Relaxed structures from a DFT study of the gas-phase ligand exchange Al(CH3CH(CH3)O)(CH3)2 + AlCl3 → Al(CH3CH(CH3)O)(CH3)Cl + Al(CH3)Cl2

They can include metastable forms and fragments. Learned potentials proposed many of the starting structures.

A free molecule (1 Al, 5 C, 13 H and 1 O atoms, singlet), relaxed in ωB97X-D3(BJ):
20
pbc="F F F"
Al 1.181 0.853 -0.022
C 0.971 1.469 1.818
H -0.05 1.845 2.003
H 1.135 0.646 2.535
H 1.676 2.276 2.077
C 2.566 1.462 -1.243
H 2.513 0.957 -2.22
H 2.489 2.549 -1.42
H 3.572 1.287 -0.825
C -2.316 -0.27 -0.448
H -2.32 0.81 -0.231
H -2.413 -0.403 -1.537
H -3.194 -0.723 0.042
C -1.02 -0.911 0.041
H -0.945 -0.747 1.135
C -0.99 -2.414 -0.22
H -0.047 -2.849 0.142
H -1.827 -2.922 0.287
H -1.064 -2.608 -1.302
O 0.084 -0.307 -0.61

A free molecule (1 Al, 4 C, 1 Cl, 10 H and 1 O atoms, singlet), relaxed in ωB97X-D3(BJ):
17
pbc="F F F"
Al 0.903 1.071 0.638
C 1.286 2.15 2.191
H 0.587 1.946 3.016
H 1.227 3.223 1.943
H 2.312 1.965 2.551
C 0.055 -2.032 -0.637
H 0.916 -1.606 -1.177
H -0.408 -2.798 -1.279
H 0.421 -2.525 0.277
C -0.949 -0.938 -0.286
H -1.805 -1.402 0.237
C -1.471 -0.212 -1.521
H -2.179 0.579 -1.23
H -0.638 0.248 -2.079
H -1.992 -0.91 -2.196
O -0.377 -0.016 0.629
Cl 2.113 1.259 -1.077

The products' complex (2 Al, 5 C, 3 Cl, 13 H and 1 O atoms, singlet), relaxed in ωB97X-D3(BJ):
24
pbc="F F F"
Al 0.613 1.709 -0.175
C -0.143 3.086 0.947
H -1.141 3.4 0.602
H 0.499 3.982 0.945
H -0.232 2.744 1.991
C 2.407 -2.279 -0.037
H 3.396 -2.533 0.377
H 1.792 -3.194 0.018
H 2.544 -2.024 -1.101
C -1.019 -1.413 -1.407
H -0.191 -2.136 -1.407
H -0.855 -0.697 -2.227
H -1.955 -1.96 -1.595
C -1.102 -0.682 -0.076
H -1.236 -1.403 0.748
C -2.217 0.349 -0.023
H -2.097 1.096 -0.826
H -2.231 0.865 0.948
H -3.191 -0.142 -0.17
O 0.165 -0.016 0.182
Al 1.604 -0.825 0.946
Cl 2.697 1.145 0.605
Cl 0.709 1.972 -2.27
Cl 1.184 -1.045 3.005

The reactants' complex (2 Al, 5 C, 3 Cl, 13 H and 1 O atoms, singlet), relaxed in ωB97X-D3(BJ):
24
pbc="F F F"
Al 1.048 1.042 0.428
C 1.302 2.29 -1.037
H 1.6 1.771 -1.963
H 0.385 2.862 -1.256
H 2.091 3.025 -0.805
C 0.471 1.456 2.238
H 0.416 0.545 2.858
H 1.178 2.144 2.733
H -0.52 1.941 2.271
C -1.837 0.388 -0.609
H -1.628 1.275 0.011
H -1.538 0.603 -1.646
H -2.925 0.223 -0.583
C -1.111 -0.841 -0.088
H -1.377 -1.017 0.968
C -1.4 -2.089 -0.906
H -0.878 -2.968 -0.496
H -2.478 -2.308 -0.884
H -1.087 -1.949 -1.951
O 0.319 -0.576 -0.118
Al 1.596 -1.819 0.103
Cl 1.164 -3.009 1.777
Cl 2.171 -2.792 -1.658
Cl 3.038 -0.2 0.614

An intermediate (2 Al, 5 C, 3 Cl, 13 H and 1 O atoms, singlet), relaxed in ωB97X-D3(BJ):
24
pbc="F F F"
Al 0.113 -0.312 1.235
C 0.982 -0.994 2.816
H 1.766 -1.727 2.561
H 0.267 -1.489 3.494
H 1.467 -0.181 3.379
C -0.87 -2.039 0.382
H 0.105 -1.981 -0.141
H -1.475 -2.524 -0.41
H -0.796 -2.767 1.202
C 1.439 2.559 -1.165
H 1.16 3.208 -2.01
H 2.485 2.241 -1.296
H 1.372 3.147 -0.237
C 0.526 1.341 -1.09
H -0.516 1.69 -0.956
C 0.589 0.494 -2.357
H 1.612 0.114 -2.507
H -0.1 -0.362 -2.289
H 0.301 1.085 -3.24
O 0.902 0.555 0.029
Al -2.528 -0.856 0.536
Cl -3.069 -0.103 -1.345
Cl -3.939 -1.95 1.629
Cl -1.792 0.851 1.779
